Relaxed crystal structures

TaRe (Fd-3m), relaxed in r2SCAN:
{"group": "Fd-3m", "origin": 2, "cell": {"a": 6.36}, "sites": [["Ta", "8a", 0.125, 0.125, 0.125], ["Re", "8b", 0.375, 0.375, 0.375]]}

NbRe (Fd-3m), relaxed in r2SCAN:
{"group": "Fd-3m", "origin": 2, "cell": {"a": 6.359}, "sites": [["Nb", "8a", 0.125, 0.125, 0.125], ["Re", "8b", 0.375, 0.375, 0.375]]}
